Cs2BaCl2Br2 (I4/mmm)

Cs2BaCl2Br2 was built from Cs2PbCl2Br2 (I4/mmm; itself a constructed crystal) by replacing Pb by Ba.

Method
We optimised the atoms and lattice with plane-wave r2SCAN in our DFT code, keeping the symmetry. We then ran the hybrid HSE06 (our DFT code) on the result. For comparison we relaxed it with PBEsol (our DFT code) and the machine-learned potential SevenNet-0.

Computing times, on virtual CPUs of a shared AMD EPYC server
Method | k-points | One run
r2SCAN (our DFT code) | 4×4×4 | 28 s on 1 CPU
PBEsol (our DFT code) | 4×4×4 | 19 s on 1 CPU
rSCAN (GPAW) | 4×4×4 | not given
mBEEF (VASP) | 4×4×4 | not given
HSE06 (our DFT code) | 3×3×3 | 55 s on 1 CPU
HSE06+BSE (VASP) | 4×4×4 | not given
SevenNet-0 | n/a | under 1 s on 1 CPU
One run is the wall time to compute the 7-atom cell from scratch, at fixed geometry with those k-points, plus any analysis of its bands, orbitals and charges, which differs between methods. The time of a method with +BSE in its name includes its semilocal bands and screening, but not the run whose gap it borrows.

A machine-learned potential finds that this structure, once disturbed, distorts and gains at least 22 meV per atom. The formation energy's elemental references include the Br2 molecule.

Structure
The crystal is tetragonal, I4/mmm (No. 139), with a = 5.928 Å, c = 18.496 Å. Its sites are Cl 4c (0, 1/2, 0); Br 4e (0, 0, 0.1712); Cs 4e (0, 0, 0.3620); Ba 2a (0, 0, 0). Cs has 5 Br at 3.53 to 4.24 Å; Ba has 2 Br at 3.17 and 4 Cl at 2.96 Å.

Properties
Band gap (eV): r2SCAN gives 4.91, HSE06 gives 5.40, PBEsol gives 4.28
Formation energy (eV/atom): r2SCAN gives −2.407, PBEsol gives −2.154, SevenNet-0 gives −2.180
Volume per atom (Å³): r2SCAN gives 46.43, PBEsol gives 44.56, SevenNet-0 gives 47.58
Harmonic-mean electron mass (m_e): r2SCAN gives 0.426, PBEsol gives 0.408
Mean electronic permittivity: r2SCAN gives 2.42, PBEsol gives 2.61
Highest TO phonon at Γ (cm⁻¹): r2SCAN gives 232, PBEsol gives 231, SevenNet-0 gives 203

In r2SCAN the valence edge is mainly Br p. Local-orbital LDA in the program SIESTA disagrees on the volume per atom, giving 40.38 Å³. The hybrid M08-HX in the program VASP has no result, as it failed a test of convergence. Excitons were added by the Bethe-Salpeter equation (HSE06+BSE, in VASP), on r2SCAN bands moved rigidly to the gap of HSE06. In tests, such excitons' binding energies lay 10 to 90% above those of published calculations. The ions are held still. In a polar crystal their screening weakens the real binding, at times severalfold if it is well under 1 eV. The equation's k-mesh and limited bands can put its refractive index 5% off, or 10% near the absorption edge. HSE06's gap is often 1 to 3 eV too narrow in a wide-gap crystal, and about 1 eV in a thin film, which puts the excitons too low by as much, and an index up to 15% too high. In HSE06+BSE, the lowest direct exciton's binding energy is 1.17 eV, the lowest bright exciton's energy is 4.24 eV and the mean refractive index at 589 nm is 1.75. The binding energy counts from the smallest direct gap, and that exciton is bright.

Stability
At 0 K, r2SCAN finds a vibration that is very soft or unstable.